Relaxed surfaces of Ni2CuSn (Fm-3m)

Miller indices refer to the conventional cell with roughly a = 5.9 Å. A slab's termination, or an adsorbate's site, needn't be the most stable one. Unless it was free, the lattice is the bulk crystal's, which may come from another functional.

A (110) slab (4 Cu, 8 Ni and 4 Sn atoms), relaxed in RPBE:
16
Lattice="4.2771 0 0 0 6.0488 0 0 0 20.6957" pbc="T T F"
Sn 0 3.024 6.773
Cu 0 0 7.187
Ni 2.139 1.652 7.359
Ni 2.139 4.397 7.359
Ni 0 1.636 9.126
Ni 0 4.413 9.126
Sn 2.139 0 9.323
Cu 2.139 3.024 9.491
Cu 0 0 11.205
Sn 0 3.024 11.373
Ni 2.139 1.389 11.569
Ni 2.139 4.66 11.569
Ni 0 1.372 13.337
Ni 0 4.677 13.337
Cu 2.139 3.024 13.509
Sn 2.139 0 13.922

A (110) slab with N added as an adsorbate (8 Cu, 1 N, 16 Ni and 8 Sn atoms), relaxed in RPBE with the first 16 atoms held:
33
Lattice="4.2771 6.0488 0 -4.2771 6.0488 0 0 0 20.6957" pbc="T T F"
Sn 0 3.024 5.523
Sn 0 9.073 5.523
Cu 0 0 5.937
Cu 0 6.049 5.937
Ni -2.139 4.397 6.109
Ni 2.139 4.397 6.109
Ni -2.139 7.701 6.109
Ni 2.139 7.701 6.109
Ni 0 1.636 7.876
Ni 0 4.413 7.876
Ni 0 7.685 7.876
Ni 0 10.462 7.876
Sn -2.139 6.049 8.073
Sn 2.139 6.049 8.073
Cu -2.139 3.024 8.241
Cu 2.139 3.024 8.241
Cu 0 6.053 9.998
Cu 0 12.094 9.998
Sn 0 3.024 10.078
Sn 0 9.073 10.119
Ni -2.124 4.636 10.331
Ni 2.124 4.636 10.331
Ni -2.153 7.462 10.331
Ni 2.153 7.462 10.331
Ni 0 7.497 12.124
Ni 0 10.65 12.124
Ni 0 1.322 12.235
Ni 0 4.726 12.235
Cu -2.044 3.024 12.37
Cu 2.044 3.024 12.37
Sn -2.139 6.049 12.647
Sn 2.139 6.049 12.647
N 0 3.024 12.769

A (110) slab with N added as an adsorbate (8 Cu, 1 N, 16 Ni and 8 Sn atoms), relaxed in RPBE with the first 16 atoms held:
33
Lattice="4.2771 6.0488 0 -4.2771 6.0488 0 0 0 20.6957" pbc="T T F"
Sn 0 3.024 5.523
Sn 0 9.073 5.523
Cu 0 0 5.937
Cu 0 6.049 5.937
Ni -2.139 4.397 6.109
Ni 2.139 4.397 6.109
Ni -2.139 7.701 6.109
Ni 2.139 7.701 6.109
Ni 0 1.636 7.876
Ni 0 4.413 7.876
Ni 0 7.685 7.876
Ni 0 10.462 7.876
Sn -2.139 6.049 8.073
Sn 2.139 6.049 8.073
Cu -2.139 3.024 8.241
Cu 2.139 3.024 8.241
Cu 0.006 0.018 9.941
Cu -0.006 6.066 9.941
Sn -0.018 3.02 10.136
Sn 0.018 9.068 10.136
Ni 2.139 4.683 10.284
Ni 2.139 7.431 10.264
Ni -2.139 4.698 10.427
Ni -2.139 7.406 10.422
Ni 0.023 4.728 12.04
Ni -0.023 10.776 12.04
Ni 0.258 1.305 12.145
Ni -0.258 7.354 12.145
Cu 2.139 8.905 12.223
Cu 2.139 3.318 12.385
N -2.139 7.454 12.37
Sn 2.139 6.144 12.635
Sn -2.139 5.389 13.271

A (110) slab with O added as an adsorbate (8 Cu, 16 Ni, 1 O and 8 Sn atoms), relaxed in RPBE with the first 16 atoms held:
33
Lattice="4.2771 6.0488 0 -4.2771 6.0488 0 0 0 20.6957" pbc="T T F"
Sn 0 3.024 5.523
Sn 0 9.073 5.523
Cu 0 0 5.937
Cu 0 6.049 5.937
Ni -2.139 4.397 6.109
Ni 2.139 4.397 6.109
Ni -2.139 7.701 6.109
Ni 2.139 7.701 6.109
Ni 0 1.636 7.876
Ni 0 4.413 7.876
Ni 0 7.685 7.876
Ni 0 10.462 7.876
Sn -2.139 6.049 8.073
Sn 2.139 6.049 8.073
Cu -2.139 3.024 8.241
Cu 2.139 3.024 8.241
Cu 0.011 0.081 10.002
Cu 0.011 5.968 10.002
Sn 0.018 3.024 10.1
Sn -0.016 9.073 10.148
Ni -2.154 4.625 10.267
Ni 2.18 4.671 10.346
Ni -2.097 7.426 10.346
Ni 2.123 7.472 10.267
Ni 0.106 7.341 12.063
Ni 0.106 10.805 12.063
Cu 2.089 9.073 12.24
Ni 0.201 1.514 12.259
Ni 0.201 4.534 12.259
Cu -1.847 9.073 12.367
Sn -1.976 5.949 12.641
Sn 2.302 6.148 12.641
O 0.661 3.024 13.254

A (110) slab with O added as an adsorbate (8 Cu, 16 Ni, 1 O and 8 Sn atoms), relaxed in RPBE with the first 16 atoms held:
33
Lattice="4.2771 6.0488 0 -4.2771 6.0488 0 0 0 20.6957" pbc="T T F"
Sn 0 3.024 5.523
Sn 0 9.073 5.523
Cu 0 0 5.937
Cu 0 6.049 5.937
Ni -2.139 4.397 6.109
Ni 2.139 4.397 6.109
Ni -2.139 7.701 6.109
Ni 2.139 7.701 6.109
Ni 0 1.636 7.876
Ni 0 4.413 7.876
Ni 0 7.685 7.876
Ni 0 10.462 7.876
Sn -2.139 6.049 8.073
Sn 2.139 6.049 8.073
Cu -2.139 3.024 8.241
Cu 2.139 3.024 8.241
Cu 0 0.008 9.99
Cu 0 6.041 9.99
Sn 0 3.024 10.094
Sn 0 9.073 10.123
Ni -2.136 4.634 10.32
Ni 2.136 4.634 10.32
Ni -2.142 7.463 10.32
Ni 2.142 7.463 10.32
Ni 0 7.453 12.095
Ni 0 10.693 12.095
Ni 0 1.358 12.18
Ni 0 4.69 12.18
Cu -2.116 3.024 12.356
Cu 2.116 3.024 12.356
Sn -2.139 6.049 12.654
Sn 2.139 6.049 12.654
O 0 3.024 13.064
